Relaxed structures from a DFT study of one H2O molecule on free-standing graphene with a six-atom hole (one ring) whose 6 rim atoms each carry one H

They can include metastable forms, forms that only their symmetry keeps from distorting, and reference structures, such as a clean host or a free molecule. Many lattices were held, and may come from another functional. Learned potentials proposed many of the starting structures, and made any amorphous part.

A sheet (66 C, 8 H and 1 O atoms), relaxed in r2SCAN+rVV10:
75
Lattice="14.7365 0 0 -7.3683 12.7622 0 0 0 14" pbc="T T F"
C 3.693 0.723 5.832
H 1.576 0.907 5.808
C 2.509 1.446 5.811
H 0.006 1.812 5.799
C 2.476 2.832 5.825
C 0.005 2.89 5.832
C 1.223 3.554 5.836
H -5.794 11.858 5.836
C -3.676 12.04 5.85
C 6.151 0.708 5.874
C 8.596 0.708 5.91
C 11.054 0.722 5.942
H 13.171 0.901 5.941
C 4.923 1.422 5.853
C 7.374 1.416 5.891
C 9.824 1.422 5.921
C 12.239 1.443 5.927
C 4.92 2.837 5.859
C 7.374 2.84 5.891
C 9.828 2.836 5.908
C 12.272 2.83 5.898
C 3.696 3.548 5.85
C 6.151 3.548 5.88
C 8.597 3.548 5.9
C 11.051 3.547 5.902
C -1.213 3.554 5.87
C -1.222 4.969 5.883
C 1.232 4.97 5.864
C 3.692 4.968 5.872
C 6.149 4.961 5.892
C 8.598 4.961 5.901
C 11.055 4.968 5.898
C -2.455 5.676 5.895
C 0.005 5.673 5.878
C 2.464 5.676 5.876
C 4.916 5.673 5.892
C 7.373 5.667 5.903
C 9.831 5.673 5.902
C -2.453 7.089 5.897
C 0.005 7.095 5.89
C 2.463 7.089 5.895
C 4.914 7.086 5.914
C 7.373 7.088 5.917
C 9.832 7.086 5.904
C -3.677 7.794 5.901
C -1.22 7.801 5.894
C 1.229 7.801 5.897
C 3.687 7.794 5.914
C 6.146 7.793 5.93
C 8.6 7.793 5.914
C -3.673 9.215 5.894
C -1.218 9.214 5.893
C 1.228 9.214 5.906
C 3.682 9.214 5.933
C 8.59 9.208 5.917
C -4.895 9.931 5.89
C -2.45 9.925 5.886
C 0.005 9.922 5.898
C 2.459 9.925 5.925
C 7.372 9.873 5.948
C -4.861 11.318 5.856
C -2.446 11.34 5.872
C 0.005 11.346 5.896
C 2.456 11.34 5.93
C -1.218 12.054 5.879
C 1.228 12.053 5.91
C 6.155 9.208 5.955
C 4.903 9.93 5.967
H 7.369 10.951 5.966
C 4.87 11.317 5.998
C 3.685 12.038 5.961
H 5.8 11.855 6.071
O 0.059 0.062 7.669
H -0.053 0.888 8.157
H -6.704 12.292 8.201

A sheet (66 C, 8 H and 1 O atoms), relaxed in r2SCAN+rVV10:
75
Lattice="14.7365 0 0 -7.3683 12.7622 0 0 0 14" pbc="T T F"
H 0.553 0.488 5.756
H 13.796 0.152 5.892
O 14.65 0.051 6.332
C 8.578 9.209 8.041
C -4.906 9.932 8.036
C 7.361 9.874 8.028
H 7.361 10.95 7.963
C -4.874 11.319 8.019
H -5.808 11.855 7.974
C 3.679 0.725 8.074
C 6.138 0.711 8.093
C 8.584 0.711 8.124
H 1.561 0.908 8.103
C 2.494 1.447 8.097
C 4.91 1.424 8.087
C 7.361 1.418 8.109
C 9.812 1.425 8.145
C 2.462 2.834 8.119
C 4.906 2.839 8.101
C 7.361 2.842 8.112
C 9.816 2.839 8.142
C 6.138 3.55 8.107
C 1.21 3.558 8.146
C 3.683 3.55 8.11
C 8.584 3.55 8.123
C 1.22 4.973 8.137
C 3.679 4.97 8.115
C 6.136 4.963 8.107
C 8.586 4.963 8.114
C 11.043 4.971 8.136
C -2.467 5.679 8.137
C -0.007 5.677 8.14
C 2.452 5.679 8.122
C 4.903 5.675 8.109
C 7.361 5.669 8.104
C 9.819 5.676 8.115
C -2.465 7.092 8.115
C -0.007 7.099 8.124
C 2.451 7.092 8.115
C 4.902 7.088 8.104
C 7.361 7.09 8.089
C 9.82 7.088 8.094
C -3.69 7.797 8.092
C -1.232 7.804 8.113
C 1.218 7.804 8.117
C 3.675 7.797 8.106
C 6.134 7.794 8.09
C 8.588 7.795 8.076
C -3.685 9.217 8.069
C -1.23 9.217 8.1
C 1.216 9.217 8.113
C 3.671 9.217 8.106
C 6.144 9.21 8.072
C -2.462 9.928 8.08
C -0.007 9.925 8.107
C 2.448 9.928 8.116
C 4.893 9.932 8.101
C -2.458 11.342 8.075
C -0.007 11.349 8.106
C 2.444 11.343 8.128
C 4.86 11.319 8.135
C -3.689 12.041 8.053
C 3.675 12.042 8.149
C -1.23 12.056 8.092
C 1.216 12.056 8.121
C 11.043 0.725 8.172
H 13.16 0.912 8.244
C 12.227 1.448 8.207
H -0.008 1.816 8.171
C 12.26 2.835 8.185
C -0.007 2.893 8.175
C -1.225 3.558 8.178
C 11.039 3.55 8.154
C -1.235 4.973 8.154
H 5.795 11.854 8.151
